Relaxed point defects in TeO2 (P41212)

Each is one defect in a periodic cell, named by the atoms that it adds and removes. Nearby atoms may have rearranged, and its site needn't be the most stable one. Unless it was free, the lattice is the bulk crystal's, which may come from another functional.

In in place of one Te atom (InO32Te15, charge -1), loosely relaxed in r2SCAN:
48
Lattice="-9.6892 0 0 0 -9.6892 0 -4.8446 -4.8446 7.7042" pbc="T T T"
In -9.551 -9.544 0.018
Te -9.54 -4.762 0.013
Te -4.695 -4.695 0.002
O -3.047 -1.134 0.442
O -8.031 -6.062 0.542
O -8.069 -1.3 0.451
O -3.13 -5.994 0.568
O -4.197 -8.426 1.396
O -4.156 -3.516 1.37
O -9.002 -3.67 1.457
O -8.986 -8.414 1.659
Te -7.447 -2.327 1.889
Te -2.531 -2.263 1.867
Te -7.516 -7.225 1.974
Te -2.584 -7.141 1.964
O -10.835 -10.329 2.237
O -10.913 -5.579 2.426
O -6.169 -10.354 2.455
O -6.083 -5.508 2.52
O -8.555 -11.49 3.314
O -3.642 -11.377 3.274
O -3.682 -6.603 3.401
O -8.485 -6.557 3.461
Te -9.789 -9.836 3.79
Te -5.009 -9.853 3.851
Te -9.831 -4.985 3.856
Te -4.988 -4.944 3.918
O -11.447 -8.527 4.304
O -11.422 -3.661 4.252
O -6.542 -8.497 4.426
O -6.644 -3.713 4.396
O -5.505 -11.017 5.246
O -10.366 -10.938 5.175
O -10.416 -6.076 5.283
O -5.493 -6.007 5.45
Te -12.086 -12.373 5.736
Te -11.986 -7.43 5.742
Te -7.171 -12.289 5.817
Te -7.11 -7.379 5.832
O -13.28 -4.146 6.065
O -8.519 -4.153 6.247
O -13.274 -9.04 6.305
O -8.369 -9.008 6.331
O -10.842 -7.977 7.141
O -10.915 -12.883 7.163
O -6.15 -12.912 7.26
O -5.985 -7.898 7.26
Te -9.609 -14.386 7.692

In in place of one Te atom (InO32Te15, charge +1), loosely relaxed in r2SCAN:
48
Lattice="-9.6892 0 0 0 -9.6892 0 -4.8446 -4.8446 7.7042" pbc="T T T"
Te -9.511 -4.72 0.01
Te -4.639 -4.721 0.004
O -7.925 -1.3 0.413
In -9.64 -9.873 0.531
O -3.013 -5.954 0.504
O -2.967 -1.082 0.503
O -8.122 -6.143 0.584
O -4.198 -8.331 1.366
O -8.926 -3.615 1.431
O -4.151 -3.514 1.4
Te -2.542 -7.108 1.921
Te -7.32 -2.355 1.866
Te -2.579 -2.33 1.864
O -9.017 -8.489 1.992
Te -7.472 -7.18 2.029
O -10.716 -10.358 2.301
O -6.046 -10.342 2.322
O -10.849 -5.588 2.421
O -6.037 -5.485 2.391
O -8.395 -11.407 3.286
O -3.566 -11.328 3.304
O -3.619 -6.536 3.337
O -8.374 -6.435 3.52
Te -5.003 -9.788 3.781
Te -9.675 -9.712 3.793
Te -9.823 -4.989 3.886
Te -5.007 -4.99 3.862
O -11.373 -8.581 4.29
O -6.664 -3.712 4.315
O -6.628 -8.565 4.37
O -11.606 -3.802 4.388
O -10.368 -11.064 5.148
O -5.536 -11.007 5.116
O -5.484 -6.195 5.224
O -10.354 -6.136 5.283
Te -7.182 -12.163 5.611
Te -11.888 -12.141 5.657
Te -11.935 -7.479 5.748
Te -7.075 -7.37 5.783
O -13.188 -9.109 6.294
O -8.353 -9.016 6.328
O -8.442 -4.065 6.272
O -4.832 -13.487 6.581
O -11.028 -12.942 7.142
O -5.976 -12.692 7.093
O -10.81 -8.01 7.161
O -5.913 -7.847 7.216
Te -9.541 -14.343 7.68

In in place of one Te atom (InO32Te15, charge +3), loosely relaxed in r2SCAN:
48
Lattice="-9.6892 0 0 0 -9.6892 0 -4.8446 -4.8446 7.7042" pbc="T T T"
Te -4.773 -4.772 -0.001
Te -9.436 -4.748 0.039
In -0.021 -0.021 0.002
O -7.982 -1.117 0.329
O -3.327 -1.28 0.427
O -3.065 -5.856 0.541
O -8.026 -6.123 0.83
O -4.219 -8.232 1.338
O -8.952 -3.506 1.396
O -4.323 -3.663 1.477
Te -2.738 -2.432 1.791
Te -7.431 -2.165 1.799
O -1.245 -10.369 1.914
Te -2.623 -6.962 1.976
O -9.013 -8.731 2.156
Te -7.388 -7.175 2.251
O -6.111 -10.303 2.406
O -10.772 -5.608 2.364
O -5.965 -5.688 2.791
O -3.645 -11.414 3.305
O -8.545 -11.217 3.258
Te -9.944 -9.857 3.411
O -3.523 -6.168 3.565
O -8.443 -6.547 3.662
Te -4.997 -9.842 3.852
Te -9.793 -4.949 3.852
O -11.39 -3.6 4.043
O -11.014 -8.367 4.14
Te -5.013 -5.099 4.297
O -6.567 -8.489 4.401
O -6.372 -3.7 4.449
O -10.534 -10.809 4.916
O -5.457 -10.956 5.298
O -10.45 -5.928 5.341
Te -12.02 -12.234 5.453
O -3.886 -4.17 5.55
Te -11.807 -7.465 5.728
O -5.524 -6.09 5.793
Te -7.008 -12.274 5.907
Te -7.276 -7.581 5.914
O -8.51 -9.166 6.225
O -8.352 -4.104 6.307
O -13.079 -9.06 6.364
O -10.972 -12.873 6.876
O -10.703 -7.91 7.163
O -6.127 -8.173 7.28
O -5.961 -12.827 7.378
Te -9.594 -14.281 7.663

In in place of one Te atom (InO32Te15, charge -2, atomic moments summing to 0.7 μB), loosely relaxed in r2SCAN:
48
Lattice="-9.6892 0 0 0 -9.6892 0 -4.8446 -4.8446 7.7042" pbc="T T T"
In -9.649 -9.648 0.003
Te -9.544 -4.757 0.007
Te -4.701 -4.7 0.002
O -8.068 -6.099 0.531
O -3.114 -5.985 0.532
O -7.877 -1.269 0.456
O -3.109 -1.127 0.525
O -4.199 -8.394 1.388
O -8.98 -3.642 1.419
O -4.145 -3.548 1.384
O -9.008 -8.452 1.668
Te -2.558 -7.152 1.907
Te -7.393 -2.319 1.901
Te -2.541 -2.249 1.922
Te -7.558 -7.272 1.954
O -6.116 -10.343 2.446
O -10.875 -5.572 2.411
O -6.092 -5.463 2.41
O -11.009 -10.345 2.503
O -8.556 -11.456 3.283
O -3.72 -11.455 3.32
O -3.646 -6.582 3.325
O -8.463 -6.546 3.467
Te -4.999 -4.957 3.827
Te -9.8 -9.844 3.879
Te -4.99 -9.834 3.855
Te -9.816 -4.972 3.852
O -11.393 -3.625 4.239
O -6.614 -8.57 4.389
O -11.429 -8.494 4.383
O -6.614 -3.717 4.425
O -5.501 -6.171 5.197
O -5.498 -10.967 5.261
O -10.309 -10.941 5.292
O -10.415 -6.036 5.292
Te -12.12 -12.404 5.75
Te -7.165 -12.239 5.804
Te -11.998 -7.403 5.799
Te -7.097 -7.385 5.782
O -13.301 -4.164 6.038
O -13.244 -9.041 6.316
O -8.397 -8.988 6.322
O -8.492 -4.133 6.286
O -10.948 -12.913 7.175
O -10.834 -7.959 7.176
O -5.977 -7.952 7.182
O -6.118 -12.722 7.252
Te -9.605 -14.387 7.7

In in place of one Te atom (InO32Te15, atomic moments summing to 0.9 μB), loosely relaxed in r2SCAN:
48
Lattice="-9.6892 0 0 0 -9.6892 0 -4.8446 -4.8446 7.7042" pbc="T T T"
In -9.506 -9.504 0.003
Te -9.547 -4.751 -0.001
O -8.049 -1.284 0.401
O -3.094 -1.145 0.454
O -8.073 -6.105 0.588
O -3.125 -5.974 0.563
O -4.229 -8.395 1.383
O -8.997 -3.653 1.434
O -4.164 -3.524 1.386
O -8.861 -8.536 1.757
Te -7.447 -2.302 1.859
Te -2.547 -2.275 1.863
Te -7.467 -7.177 2.027
Te -2.592 -7.134 1.955
O -10.845 -10.294 2.19
O -6.138 -10.369 2.436
O -10.894 -5.594 2.409
O -6.09 -5.599 2.573
O -8.563 -11.446 3.276
O -3.614 -11.391 3.315
O -3.666 -6.59 3.416
O -8.493 -6.58 3.494
Te -9.806 -9.816 3.726
Te -5.005 -9.85 3.845
Te -9.833 -4.987 3.844
Te -4.968 -4.962 3.966
O -11.436 -3.656 4.199
O -11.433 -8.509 4.273
O -6.55 -8.46 4.372
O -6.6 -3.721 4.419
O -10.45 -10.938 5.113
O -5.521 -10.984 5.255
O -10.432 -6.051 5.28
O -5.454 -6.011 5.492
Te -12.03 -12.319 5.666
Te -11.974 -7.436 5.735
Te -7.147 -12.293 5.836
Te -7.12 -7.392 5.825
O -13.384 -4.025 5.948
O -13.239 -9.068 6.306
O -8.369 -9.013 6.303
O -8.499 -4.151 6.257
O -10.949 -12.917 7.103
O -10.816 -7.97 7.128
O -5.992 -7.941 7.236
O -6.13 -12.895 7.296
Te -9.599 -14.392 7.689
Te -9.529 -9.53 7.697

In in place of one Te atom (InO32Te15, charge +2, atomic moments summing to 0.8 μB), loosely relaxed in r2SCAN:
48
Lattice="-9.6892 0 0 0 -9.6892 0 -4.8446 -4.8446 7.7042" pbc="T T T"
Te -9.472 -4.72 0.007
O -7.746 -5.842 0.427
O -2.973 -1.157 0.429
O -3.132 -5.969 0.548
O -8.28 -1.322 0.459
O -8.685 -8.389 0.658
O -4.106 -8.452 1.431
O -4.185 -3.507 1.393
O -9.055 -3.683 1.515
Te -7.224 -6.942 1.887
Te -2.615 -2.356 1.886
Te -7.517 -2.292 1.867
Te -2.61 -7.071 1.988
O -10.794 -10.288 2.181
O -6.187 -10.358 2.425
O -11.132 -5.409 2.528
O -6.092 -5.422 2.526
O -8.663 -6.622 3.035
O -8.582 -11.463 3.341
O -3.632 -11.406 3.311
O -3.81 -6.6 3.386
Te -9.763 -9.809 3.709
Te -5.038 -9.884 3.852
Te -9.856 -5.014 3.851
Te -4.96 -4.916 3.982
O -11.448 -8.662 4.31
O -6.561 -8.483 4.392
O -6.624 -3.745 4.354
O -11.478 -3.837 4.678
O -10.274 -10.949 5.159
O -10.248 -6.298 5.168
O -5.513 -11.04 5.273
O -5.439 -5.952 5.506
Te -11.913 -7.458 5.706
Te -7.136 -12.372 5.83
Te -11.79 -12.072 5.809
Te -7.204 -7.457 5.809
O -8.535 -4.213 6.183
O -8.35 -9.029 6.308
O -13.302 -8.948 6.266
O -13.256 -13.517 7.098
O -10.815 -7.983 7.148
O -6.168 -13.14 7.236
O -10.694 -12.588 7.271
O -6.004 -7.8 7.272
Te -9.567 -14.32 7.695
Te -9.535 -9.538 7.703
In -5.35 -5.364 7.696

Co in place of one Te atom (CoO32Te15, charge -1, atomic moments summing to 3.8 μB), loosely relaxed in r2SCAN:
48
Lattice="-9.6892 0 0 0 -9.6892 0 -4.8446 -4.8446 7.7042" pbc="T T T"
Te -4.718 -9.567 0.005
Co -9.173 -9.173 -0.001
Te -4.697 -4.697 0.002
O -3.077 -6.032 0.497
O -3.129 -1.157 0.511
O -8.2 -1.099 0.488
O -8.007 -6.029 0.558
O -4.165 -8.421 1.396
O -9.048 -3.594 1.417
O -4.124 -3.593 1.406
O -8.976 -8.375 1.601
Te -7.531 -2.206 1.842
Te -2.545 -7.161 1.913
Te -2.541 -2.248 1.93
Te -7.442 -7.151 1.978
O -6.163 -10.329 2.433
O -10.886 -5.567 2.426
O -6.074 -5.483 2.413
O -11.047 -10.326 2.499
O -3.744 -11.47 3.308
O -8.602 -11.435 3.322
O -3.65 -6.602 3.317
O -8.44 -6.54 3.466
Te -5.017 -9.861 3.852
Te -9.834 -9.822 3.853
Te -9.812 -4.968 3.852
Te -4.979 -4.99 3.851
O -11.383 -3.594 4.239
O -6.625 -8.588 4.398
O -11.446 -8.494 4.388
O -6.591 -3.757 4.383
O -5.482 -6.202 5.207
O -5.485 -11.007 5.272
O -10.327 -10.917 5.292
O -10.411 -6.041 5.279
Te -11.997 -12.285 5.726
Te -12.005 -7.389 5.793
Te -7.092 -7.385 5.776
Te -7.051 -12.374 5.862
O -13.22 -4.131 6.101
O -13.266 -9.009 6.307
O -8.438 -8.968 6.302
O -8.438 -4.204 6.287
O -10.874 -12.851 7.146
O -5.944 -13.045 7.215
O -6.002 -7.972 7.195
O -10.877 -7.922 7.21
Te -14.412 -9.562 7.699

Co in place of one Te atom (CoO32Te15, charge +1, atomic moments summing to 3.7 μB), loosely relaxed in r2SCAN:
48
Lattice="-9.6892 0 0 0 -9.6892 0 -4.8446 -4.8446 7.7042" pbc="T T T"
Te -4.681 -9.577 0.014
Co -9.224 -9.222 0
Te -4.685 -4.688 0.001
O -8.248 -1.062 0.405
O -3.079 -6.018 0.494
O -3.146 -1.179 0.501
O -7.994 -6.039 0.558
O -4.167 -8.418 1.407
O -9.035 -3.555 1.405
O -4.147 -3.6 1.436
O -8.973 -8.495 1.55
Te -7.561 -2.15 1.836
Te -2.554 -7.143 1.912
Te -2.564 -2.273 1.927
Te -7.345 -7.055 1.994
O -11.024 -10.316 2.432
O -6.153 -10.342 2.413
O -10.917 -5.543 2.432
O -6.087 -5.529 2.448
O -3.705 -11.46 3.346
O -8.591 -11.391 3.33
O -3.674 -6.604 3.329
O -8.483 -6.573 3.412
Te -9.869 -9.781 3.806
Te -5.018 -9.863 3.852
Te -9.824 -4.978 3.854
Te -4.937 -5.023 3.897
O -11.418 -3.637 4.295
O -11.447 -8.515 4.377
O -6.614 -8.549 4.358
O -6.546 -3.745 4.373
O -5.499 -10.996 5.29
O -10.374 -10.93 5.257
O -5.473 -6.177 5.272
O -10.387 -6.071 5.278
Te -11.9 -12.188 5.713
Te -11.986 -7.397 5.795
Te -7.117 -7.408 5.777
Te -6.996 -12.406 5.867
O -13.34 -4.127 6.154
O -13.261 -9.011 6.298
O -8.443 -8.993 6.269
O -8.4 -4.191 6.299
O -10.884 -12.839 7.148
O -6.022 -7.989 7.203
O -10.861 -7.926 7.212
O -5.909 -13.092 7.298
Te -14.421 -9.525 7.691

Co in place of one Te atom (CoO32Te15, charge +3), loosely relaxed in r2SCAN:
48
Lattice="-9.6892 0 0 0 -9.6892 0 -4.8446 -4.8446 7.7042" pbc="T T T"
Te -9.521 -4.677 0.003
O -3.086 -5.895 0.412
O -2.961 -1.023 0.47
O -8.024 -6.084 0.567
O -8.248 -0.955 0.654
Co -9.67 -9.579 1.019
O -4.134 -3.5 1.234
O -4.21 -8.294 1.306
O -9.007 -3.514 1.41
Te -2.584 -2.345 1.75
Te -2.577 -7.076 1.807
Te -7.454 -2.165 1.886
Te -7.262 -7.027 1.989
O -9.021 -8.521 2.176
O -10.542 -10.395 2.341
O -6.01 -10.357 2.281
O -5.95 -5.472 2.324
O -10.834 -5.601 2.352
O -3.515 -11.354 3.234
O -3.61 -6.54 3.287
O -8.266 -6.395 3.453
O -8.284 -11.349 3.552
Te -4.956 -9.831 3.753
Te -9.839 -5.009 3.834
Te -4.911 -5.013 3.845
Te -9.704 -9.753 4.034
O -6.622 -8.593 4.279
O -6.584 -3.793 4.307
O -11.324 -8.65 4.386
O -11.606 -3.87 4.368
O -5.481 -11.054 5.084
O -5.443 -6.263 5.149
O -10.399 -11.123 5.191
O -10.315 -6.218 5.198
Te -7.11 -12.243 5.589
Te -7.028 -7.349 5.649
Te -11.938 -12.243 5.652
Te -11.94 -7.438 5.749
O -8.705 -9.135 5.971
O -8.417 -4.087 6.217
O -13.223 -9.014 6.28
O -4.917 -13.835 7.076
O -11.031 -12.96 7.115
O -6.102 -8.056 7.132
O -5.807 -12.739 7.164
O -10.875 -7.907 7.222
Te -9.494 -14.377 7.648
Te -9.611 -9.574 7.629

Co in place of one Te atom (CoO32Te15, charge -3, atomic moments summing to 2.1 μB), loosely relaxed in r2SCAN:
48
Lattice="-9.6892 0 0 0 -9.6892 0 -4.8446 -4.8446 7.7042" pbc="T T T"
Te -4.681 -9.619 0
Te -9.584 -4.7 0.024
O -3.068 -6.051 0.485
O -3.033 -1.157 0.53
O -8.008 -1.087 0.476
O -8.06 -5.922 0.664
O -4.142 -8.449 1.387
O -4.099 -3.59 1.351
O -9.099 -3.51 1.402
O -9.068 -8.323 1.722
Te -2.509 -7.176 1.897
Te -7.505 -2.193 1.856
Te -7.555 -7.19 2.01
Te -2.497 -2.238 1.968
O -6.137 -10.315 2.443
O -10.843 -5.588 2.421
O -6.059 -5.471 2.366
O -11.073 -10.335 2.568
O -3.78 -11.471 3.281
O -8.595 -11.416 3.328
O -3.617 -6.596 3.289
O -8.393 -6.519 3.566
Te -4.987 -9.833 3.846
Te -4.984 -4.969 3.796
Te -9.843 -9.816 3.931
Te -9.872 -4.89 3.897
O -11.373 -3.626 4.24
O -6.63 -8.608 4.398
O -11.459 -8.429 4.379
O -6.583 -3.731 4.369
O -5.518 -6.236 5.103
O -5.486 -10.981 5.25
O -10.435 -6.009 5.322
O -10.369 -10.838 5.365
Te -7.094 -7.354 5.742
Te -7.08 -12.326 5.829
Te -12.037 -7.366 5.811
O -13.282 -4.512 5.832
Te -12.275 -12.593 5.921
O -13.271 -9.022 6.324
O -8.423 -8.978 6.299
O -8.383 -4.239 6.3
O -10.814 -13.003 7.092
O -5.938 -12.888 7.165
O -10.874 -7.949 7.189
O -5.988 -7.942 7.151
Co -13.875 -13.826 7.656
Te -9.551 -9.556 7.679

Co in place of one Te atom (CoO32Te15, charge -2, atomic moments summing to 2.9 μB), loosely relaxed in r2SCAN:
48
Lattice="-9.6892 0 0 0 -9.6892 0 -4.8446 -4.8446 7.7042" pbc="T T T"
Te -9.557 -4.735 0.005
Te -4.693 -4.693 0.003
O -3.077 -6.024 0.504
O -8.132 -1.161 0.501
O -3.089 -1.126 0.507
O -8.059 -6.063 0.557
O -4.176 -8.41 1.386
O -9.021 -3.627 1.433
O -4.112 -3.568 1.388
O -8.994 -8.417 1.693
Te -2.541 -7.167 1.911
Te -7.499 -2.227 1.864
Te -2.511 -2.225 1.924
Te -7.531 -7.24 1.974
O -6.146 -10.318 2.448
O -10.857 -5.585 2.416
O -6.06 -5.466 2.391
O -11.021 -10.322 2.506
O -8.59 -11.453 3.332
O -3.732 -11.449 3.29
O -3.632 -6.591 3.318
O -8.428 -6.526 3.499
Te -4.993 -4.959 3.824
Te -9.805 -9.834 3.88
Te -4.995 -9.839 3.853
Te -9.801 -4.959 3.851
O -11.365 -3.583 4.203
O -6.605 -8.579 4.417
O -11.436 -8.472 4.389
O -6.608 -3.741 4.377
O -5.481 -6.174 5.201
O -5.472 -10.99 5.259
O -10.312 -10.9 5.314
O -10.426 -6.012 5.29
Te -12.08 -12.374 5.726
Te -7.073 -12.34 5.844
Te -12.011 -7.382 5.797
Te -7.071 -7.357 5.782
O -13.255 -4.155 6.004
O -13.254 -9.019 6.319
O -8.413 -8.958 6.322
O -8.469 -4.176 6.272
O -10.907 -12.903 7.143
O -6 -12.961 7.206
O -10.868 -7.921 7.205
O -5.971 -7.933 7.199
Te -9.579 -14.401 7.698
Co -14.119 -14.118 7.695

Co in place of one Te atom (CoO32Te15, atomic moments summing to 4.7 μB), loosely relaxed in r2SCAN:
48
Lattice="-9.6892 0 0 0 -9.6892 0 -4.8446 -4.8446 7.7042" pbc="T T T"
Te -4.718 -9.568 0.007
Co -9.251 -9.252 -0.001
Te -4.682 -4.682 0
O -7.954 -5.992 0.547
O -3.075 -6.026 0.492
O -8.317 -1.162 0.472
O -3.147 -1.167 0.499
O -4.164 -8.423 1.396
O -9.068 -3.616 1.444
O -4.117 -3.593 1.423
O -8.883 -8.375 1.471
Te -7.568 -2.224 1.844
Te -2.559 -7.148 1.917
Te -2.549 -2.25 1.922
Te -7.352 -7.072 1.971
O -6.176 -10.352 2.426
O -11.006 -10.297 2.434
O -10.922 -5.554 2.439
O -6.057 -5.476 2.431
O -3.709 -11.455 3.328
O -8.611 -11.43 3.334
O -3.679 -6.608 3.325
O -8.45 -6.552 3.412
Te -9.838 -9.793 3.821
Te -5.033 -9.876 3.852
Te -9.824 -4.98 3.854
Te -4.951 -4.994 3.883
O -11.396 -3.605 4.294
O -6.61 -8.551 4.378
O -11.453 -8.523 4.382
O -6.586 -3.767 4.369
O -5.509 -11.02 5.277
O -10.32 -10.9 5.273
O -5.453 -6.161 5.271
O -10.4 -6.078 5.268
Te -11.916 -12.195 5.734
Te -11.993 -7.405 5.791
Te -7.095 -7.392 5.784
Te -7.068 -12.413 5.859
O -13.219 -4.037 6.232
O -13.27 -9.009 6.308
O -8.438 -8.96 6.282
O -8.46 -4.223 6.26
O -6.006 -13.162 7.231
O -10.835 -12.797 7.157
O -6.012 -7.99 7.207
O -10.872 -7.921 7.216
Te -14.414 -9.562 7.697

Co in place of one Te atom (CoO32Te15, charge +2, atomic moments summing to 1 μB), loosely relaxed in r2SCAN:
48
Lattice="-9.6892 0 0 0 -9.6892 0 -4.8446 -4.8446 7.7042" pbc="T T T"
Te -4.706 -4.689 0.012
O -7.985 -6.044 0.524
O -3.067 -5.903 0.479
O -2.99 -1.061 0.488
O -8.224 -0.979 0.619
Co -9.666 -9.597 0.876
O -4.186 -8.322 1.324
O -8.993 -3.539 1.405
O -4.162 -3.488 1.401
Te -2.55 -7.096 1.841
Te -2.582 -2.328 1.817
O -9.116 -8.345 1.921
Te -7.339 -7.085 1.944
Te -7.442 -2.215 1.87
O -10.554 -10.358 2.331
O -6.036 -10.35 2.297
O -5.959 -5.527 2.337
O -10.842 -5.582 2.364
O -3.491 -11.282 3.286
O -3.578 -6.581 3.32
O -8.328 -6.443 3.418
O -8.302 -11.465 3.504
Te -5.005 -9.796 3.772
Te -9.813 -5.012 3.833
Te -9.716 -9.709 3.95
Te -4.941 -5.081 3.854
O -11.391 -8.64 4.338
O -6.6 -3.825 4.3
O -6.678 -8.652 4.352
O -11.566 -3.812 4.36
O -5.492 -11.081 5.064
O -5.453 -6.33 5.144
O -10.374 -11.056 5.194
O -10.333 -6.205 5.195
Te -7.119 -12.251 5.561
Te -11.898 -12.187 5.65
Te -11.957 -7.449 5.734
Te -7.085 -7.407 5.726
O -13.253 -9.037 6.246
O -8.526 -8.998 6.248
O -8.41 -4.108 6.232
O -4.844 -13.828 6.937
O -10.994 -12.927 7.116
O -5.789 -12.76 7.099
O -6.039 -7.991 7.188
O -10.902 -7.921 7.209
Te -9.502 -14.376 7.658
Te -14.37 -9.527 7.693
